Relaxed surfaces of Cr2C3N6 (R-3c)

Miller indices refer to the conventional cell with roughly a = 5.5 Å, c = 28.2 Å. A slab's termination, or an adsorbate's site, needn't be the most stable one. Unless it was free, the lattice is the bulk crystal's, which may come from another functional.

A (11-23) slab (24 C, 16 Cr and 48 N atoms, net moment 48 μB), relaxed in r2SCAN:
88
Lattice="9.5215 0 0 -1.5869 9.7159 0 0 0 24.8028" pbc="T T F"
N 1.883 4.416 7.402
Cr 3.054 2.995 7.52
N 5.113 8.812 7.779
N 1.229 8.759 7.891
C 3.146 0.161 8.111
N 7.939 8.717 8.162
C 6.509 0.175 8.276
N 3.511 1.341 8.328
C 1.601 5.219 8.276
C 9.444 0.231 8.375
N 7.915 6.236 8.434
N 4.565 3.73 8.464
Cr 6.382 7.509 8.544
N -0.193 1.399 8.585
C 7.929 4.992 8.605
Cr -0.104 7.494 8.591
N 7.942 3.815 8.693
C 4.795 4.908 8.74
N 6.368 1.287 8.814
N 5.036 6.045 9.077
N 1.28 6.056 9.1
Cr 4.798 2.061 9.742
Cr 7.91 2.208 9.779
N 0.185 7.971 10.472
N 6.111 7.996 10.459
N 6.311 2.995 10.8
N 3.178 7.849 10.754
C 6.337 9.145 10.83
C 0.05 9.089 10.947
C 3.083 9.059 10.874
N 4.52 0.543 11.028
N 3.357 2.897 11.049
N 8.142 0.579 11.146
N -0.248 2.948 11.132
Cr 1.585 6.558 11.06
Cr 4.762 6.632 11.097
C 3.234 4.099 11.211
C 6.242 4.104 11.296
N 3.16 5.313 11.338
C -0.021 4.107 11.42
N 1.553 0.476 11.451
N 6.142 5.228 11.772
N 0.202 5.259 11.768
Cr -0.005 1.342 12.416
Cr 3.179 1.376 12.387
N 1.384 7.174 13.035
N 4.966 7.205 13.031
N 1.62 2.242 13.351
C 1.608 8.326 13.382
N 7.948 7.121 13.465
C 4.867 8.33 13.507
C 7.875 8.334 13.592
N 4.554 2.138 13.656
Cr 6.346 5.802 13.705
Cr 0.002 5.876 13.743
N 1.835 9.486 13.671
N 8.176 2.174 13.775
N 7.752 9.537 13.754
C 1.537 3.344 13.856
C 8.026 3.374 13.929
C 4.771 3.289 13.973
N 7.931 4.584 14.049
N 4.798 9.439 14.003
N 4.997 4.438 14.343
N 1.402 4.463 14.33
Cr 4.785 0.51 15.024
Cr 7.897 0.657 15.061
N 0.307 6.378 15.703
N 6.073 6.388 15.726
N 6.328 1.43 15.989
C 6.313 7.526 16.063
N 3.167 8.619 16.11
N 3.367 1.319 16.218
Cr 1.691 4.94 16.211
C 3.179 7.442 16.198
Cr 4.727 4.925 16.259
N 6.543 8.703 16.338
C 3.251 2.486 16.428
N 3.194 6.197 16.368
N 9.184 1.377 16.474
C 6.186 2.543 16.527
C -0.014 7.215 16.527
N 3.17 3.717 16.641
C 0.028 2.557 16.692
N 0.358 3.675 16.912
N 5.995 3.621 17.023
Cr -1.467 9.439 17.283
N -0.296 8.018 17.401

A (11-26) slab (30 C, 20 Cr and 60 N atoms, net moment 56 μB), relaxed in r2SCAN:
110
Lattice="9.5215 0 0 3.1738 10.8196 0 0 0 26.0336" pbc="T T F"
N 6.211 2.157 7.388
C 10.915 6.512 7.478
N 4.535 4.36 7.647
N 8.017 4.43 7.586
C 7.974 5.597 7.821
N 7.93 6.831 8.023
N 5.126 9.522 8.006
C 4.777 5.455 8.09
N 10.748 9.517 8.056
Cr 4.983 2.617 8.301
Cr 7.83 2.669 8.403
Cr 6.348 8.02 8.397
Cr 9.454 8.096 8.369
N 7.933 9.359 8.375
C 11.059 10.56 8.545
N 11.042 6.472 8.648
N 5.006 6.55 8.619
C 4.906 10.456 8.73
C 7.836 10.523 8.727
N 8.247 0.833 9.027
N 4.476 0.84 9.12
N 1.581 0.604 9.501
N 6.363 3.164 9.609
N 9.285 3.071 9.744
N 3.33 3.058 9.853
C 9.527 4.119 10.316
C 3.232 4.179 10.301
C 6.274 4.172 10.305
N 9.729 8.097 10.326
N 6.125 8.116 10.373
Cr 9.513 1.17 10.555
Cr 3.115 1.256 10.673
N 3.191 5.335 10.709
Cr 11.143 6.586 10.656
Cr 4.75 6.668 10.672
N 3.186 7.93 10.678
N 6.156 5.149 11.005
N 9.764 5.134 10.95
C 6.352 9.144 10.998
C 3.082 9.079 11.071
C 9.592 9.056 11.079
N 12.44 10.211 11.49
N 6.571 10.188 11.579
N 1.552 1.824 11.808
N 9.502 9.983 11.864
N 4.509 1.66 12.141
N 8.116 1.659 12.1
C 1.479 2.765 12.58
C 7.997 2.78 12.563
C 4.755 2.708 12.713
N 4.988 6.747 12.701
N 10.874 6.734 12.699
N 7.924 3.923 12.994
Cr 6.352 5.216 13.029
Cr 9.517 5.251 13.005
N 7.945 6.544 13.04
Cr 7.934 10.607 13.018
Cr 11.109 10.68 13.016
N 1.359 3.72 13.333
N 4.995 3.733 13.335
C 11.114 7.759 13.321
C 4.868 7.702 13.454
C 7.872 7.687 13.471
N 7.753 8.808 13.934
N 11.36 8.807 13.892
N 6.368 0.484 14.169
N 4.796 8.642 14.225
N 3.429 0.256 14.543
N 9.299 0.279 14.455
C 9.517 1.323 15.036
C 3.266 1.387 14.963
C 6.277 1.411 14.955
N 9.713 5.318 15.028
N 6.105 5.333 15.083
N 3.156 5.132 15.324
N 3.162 2.537 15.356
Cr 1.598 3.798 15.361
Cr 4.726 3.881 15.378
Cr 3.233 9.211 15.361
Cr 6.357 9.296 15.479
N 6.14 2.37 15.707
N 9.744 2.351 15.661
C 3.115 6.288 15.733
C 6.342 6.348 15.717
C 9.595 6.295 15.728
N 3.018 7.409 16.181
N 6.585 7.396 16.289
N 9.506 7.303 16.424
N 4.767 9.863 16.533
N 11.393 9.627 16.913
N 7.622 9.634 17.006
C 1.441 0.011 17.304
C 11.207 10.764 17.306
N 1.342 3.917 17.414
N 4.828 3.995 17.385
C 7.984 10.726 17.488
Cr 9.522 2.446 17.637
Cr 8.039 7.798 17.631
N 7.936 1.108 17.658
Cr 6.416 2.371 17.664
Cr 10.886 7.85 17.733
C 1.57 5.012 17.944
N 1.222 0.945 18.028
N 5.121 0.949 17.977
N 7.939 3.636 18.01
C 7.896 4.87 18.212
N 7.852 6.036 18.448
N 1.813 6.107 18.386
C 4.954 3.955 18.555
N 9.658 8.31 18.645
